Relaxed structures: Fm-3m Pt(111) on P2/c InTaO4(110)

11 cells of Pt(111) on 2 of InTaO4(110), with [2-31] along [1-10]; the film is strained by +4.7% and +0.8% in the plane and −3.3% along its normal. The learned potential PET-MAD placed the film on the substrate, for up to three pairs of terminations. DFT then relaxed up to 6 Å on each side of the interface, with the rest of the substrate held and the rest of the film rigid, and the same atoms of each slab alone.

The interface (In20O80Pt66Ta20), relaxed in r2SCAN+rVV10:
186
Lattice="-0.1122 7.5374 0 -10.3241 0 0 0 0 44.8" pbc="T T F"
O -8.974 1.103 6.773
O -3.812 1.103 6.773
O -8.515 4.595 6.831
O -3.353 4.595 6.831
In -8.726 6.629 7.412
In -3.564 6.629 7.412
Ta -8.996 2.865 7.495
Ta -3.834 2.865 7.495
O -5.554 3.23 7.915
O -0.392 3.23 7.915
O -6.874 7.229 8.044
O -1.712 7.229 8.044
O -8.117 2.599 9.121
O -2.955 2.599 9.121
O -9.749 6.267 9.22
O -4.587 6.267 9.22
In -6.273 3.436 9.843
In -1.111 3.436 9.843
Ta -6.271 7.185 9.779
Ta -1.109 7.185 9.779
O -5.437 1.384 10.025
O -0.275 1.384 10.025
O -7.209 5.309 10.051
O -2.047 5.309 10.051
O -7.823 0.034 10.824
O -2.661 0.034 10.824
O -9.64 3.963 10.892
O -4.478 3.963 10.892
In -8.837 1.865 11.104
In -3.675 1.865 11.104
Ta -8.861 5.675 11.085
Ta -3.699 5.675 11.085
O -5.333 6.632 11.623
O -0.171 6.632 11.623
O -7.071 2.865 11.788
O -1.909 2.865 11.788
O -8.115 5.548 12.816
O -2.953 5.548 12.816
O -9.806 1.784 12.974
O -4.644 1.784 12.974
Ta -6.284 2.767 13.506
Ta -1.122 2.767 13.506
In -6.34 6.556 13.489
In -1.178 6.556 13.489
O -7.225 0.878 13.731
O -2.063 0.878 13.731
O -5.534 4.492 13.698
O -0.372 4.492 13.698
O -7.925 3.117 14.568
O -2.763 3.117 14.568
O -9.728 7.04 14.601
O -4.566 7.04 14.601
Ta -8.865 1.229 14.793
Ta -3.703 1.229 14.793
In -8.921 4.977 14.81
In -3.759 4.977 14.81
O -5.344 2.212 15.325
O -0.181 2.212 15.325
O -7.147 5.985 15.483
O -1.985 5.985 15.483
O -8.115 1.113 16.525
O -2.953 1.113 16.525
O -9.918 4.886 16.683
O -4.756 4.886 16.683
In -6.34 2.121 17.199
In -1.178 2.121 17.199
Ta -6.397 5.87 17.216
Ta -1.234 5.87 17.216
O -5.534 0.058 17.408
O -0.372 0.058 17.408
O -7.337 3.981 17.44
O -2.175 3.981 17.44
O -9.728 2.606 18.31
O -4.566 2.606 18.31
O -8.037 6.22 18.277
O -2.875 6.22 18.277
In -8.921 0.543 18.519
In -3.759 0.543 18.519
Ta -8.977 4.332 18.502
Ta -3.816 4.332 18.502
O -5.456 5.315 19.035
O -0.294 5.315 19.035
O -7.147 1.551 19.193
O -1.985 1.551 19.193
O -8.208 4.233 20.219
O -3.055 4.237 20.223
O -9.94 0.449 20.403
O -4.761 0.432 20.406
Ta -6.4 1.384 20.924
Ta -1.243 1.409 20.922
In -6.423 5.229 20.912
In -1.28 5.266 20.872
O -5.641 3.11 21.106
O -0.518 3.159 21.092
O -2.296 7.09 21.149
O -7.474 7.05 21.164
O -8.044 1.763 21.98
O -2.879 1.792 21.988
In -9.047 3.613 22.112
O -9.893 5.71 22.077
O -4.685 5.689 22.091
In -3.838 3.649 22.166
Ta -9.098 7.442 22.297
Ta -3.912 7.435 22.286
O -5.499 0.778 22.81
O -0.308 0.908 22.831
O -7.243 4.488 22.834
O -2.08 4.697 22.844
O -8.335 7.263 23.942
O -4.76 3.405 24.018
O -3.154 7.433 23.952
O -9.808 3.716 24.055
Ta -6.426 3.968 24.415
Ta -1.066 4.535 24.395
In -6.397 0.358 24.694
In -1.336 0.877 24.726
O -7.301 2.376 25
O -2.063 3.05 25.041
O -0.772 6.307 25.044
O -6.218 5.703 25.138
Pt -1.848 3.593 27.036
Pt -5.479 0.361 27.149
Pt -2.769 0.864 27.15
Pt -10.283 1.539 27.061
Pt -7.516 2.292 27.058
Pt -4.619 2.984 27.137
Pt -9.334 4.326 27.121
Pt -6.507 5.138 27.092
Pt -0.907 6.365 27.087
Pt -8.452 7.119 27.134
Pt -3.756 5.721 27.17
Pt -7.121 0.703 29.317
Pt -1.5 2.005 29.334
Pt -9.039 2.676 29.282
Pt -6.246 3.467 29.266
Pt -3.408 4.095 29.326
Pt -0.656 4.706 29.271
Pt -8.137 5.47 29.305
Pt -2.49 6.818 29.334
Pt -10.058 7.461 29.333
Pt -4.294 1.39 29.377
Pt -5.316 6.196 29.369
Pt -1.182 0.404 31.501
Pt -8.717 1.095 31.479
Pt -5.926 1.814 31.484
Pt -3.069 2.501 31.508
Pt -0.267 3.152 31.492
Pt -7.804 3.846 31.458
Pt -5.008 4.528 31.503
Pt -2.187 5.207 31.478
Pt -9.725 5.858 31.492
Pt -6.928 6.595 31.48
Pt -4.087 7.295 31.509
Pt -5.585 0.171 33.655
Pt -2.779 0.856 33.655
Pt -10.298 1.542 33.655
Pt -7.493 2.227 33.655
Pt -4.687 2.912 33.655
Pt -1.882 3.597 33.655
Pt -9.4 4.282 33.655
Pt -6.595 4.968 33.655
Pt -3.789 5.653 33.655
Pt -0.984 6.338 33.655
Pt -8.502 7.023 33.655
Pt -7.172 0.611 35.826
Pt -4.367 1.296 35.826
Pt -1.561 1.982 35.826
Pt -9.08 2.667 35.826
Pt -6.274 3.352 35.826
Pt -3.469 4.037 35.826
Pt -0.663 4.723 35.826
Pt -8.182 5.408 35.826
Pt -5.377 6.093 35.826
Pt -2.571 6.778 35.826
Pt -10.09 7.463 35.826
Pt -1.241 0.365 38.036
Pt -8.759 1.05 38.036
Pt -5.954 1.735 38.036
Pt -3.148 2.421 38.036
Pt -0.343 3.106 38.036
Pt -7.862 3.791 38.036
Pt -5.056 4.476 38.036
Pt -2.251 5.161 38.036
Pt -9.769 5.847 38.036
Pt -6.964 6.532 38.036
Pt -4.158 7.217 38.036

The strained slab of Fm-3m Pt(111) alone (Pt66), relaxed in r2SCAN+rVV10:
66
Lattice="-0.1122 7.5374 0 -10.3241 0 0 0 0 24" pbc="T T F"
Pt -5.524 0.247 6.568
Pt -2.72 0.932 6.567
Pt -10.239 1.616 6.568
Pt -7.432 2.302 6.569
Pt -4.625 2.989 6.568
Pt -1.824 3.671 6.568
Pt -9.343 4.355 6.568
Pt -6.533 5.044 6.569
Pt -3.727 5.73 6.568
Pt -0.925 6.413 6.568
Pt -8.444 7.098 6.569
Pt -7.112 0.676 8.77
Pt -4.307 1.364 8.771
Pt -1.502 2.05 8.771
Pt -9.02 2.732 8.77
Pt -6.214 3.418 8.77
Pt -3.409 4.106 8.771
Pt -0.605 4.789 8.77
Pt -8.123 5.473 8.77
Pt -5.316 6.16 8.77
Pt -2.511 6.847 8.771
Pt -10.03 7.53 8.771
Pt -1.179 0.431 10.927
Pt -8.697 1.115 10.927
Pt -5.893 1.8 10.927
Pt -3.087 2.486 10.927
Pt -0.28 3.172 10.927
Pt -7.8 3.856 10.927
Pt -4.995 4.542 10.927
Pt -2.189 5.228 10.927
Pt -9.707 5.912 10.927
Pt -6.903 6.596 10.927
Pt -4.097 7.283 10.927
Pt -5.581 0.18 13.088
Pt -2.776 0.865 13.088
Pt -10.294 1.551 13.088
Pt -7.489 2.236 13.088
Pt -4.683 2.921 13.088
Pt -1.878 3.606 13.088
Pt -9.397 4.292 13.088
Pt -6.591 4.977 13.088
Pt -3.786 5.662 13.088
Pt -0.98 6.347 13.088
Pt -8.499 7.032 13.088
Pt -7.168 0.62 15.259
Pt -4.363 1.305 15.259
Pt -1.557 1.991 15.259
Pt -9.076 2.676 15.259
Pt -6.271 3.361 15.259
Pt -3.465 4.046 15.259
Pt -0.66 4.732 15.259
Pt -8.178 5.417 15.259
Pt -5.373 6.102 15.259
Pt -2.567 6.787 15.259
Pt -10.086 7.472 15.259
Pt -1.237 0.374 17.469
Pt -8.756 1.059 17.469
Pt -5.95 1.744 17.469
Pt -3.145 2.429 17.469
Pt -0.339 3.115 17.469
Pt -7.858 3.8 17.469
Pt -5.052 4.485 17.469
Pt -2.247 5.17 17.469
Pt -9.766 5.856 17.469
Pt -6.96 6.541 17.469
Pt -4.155 7.226 17.469
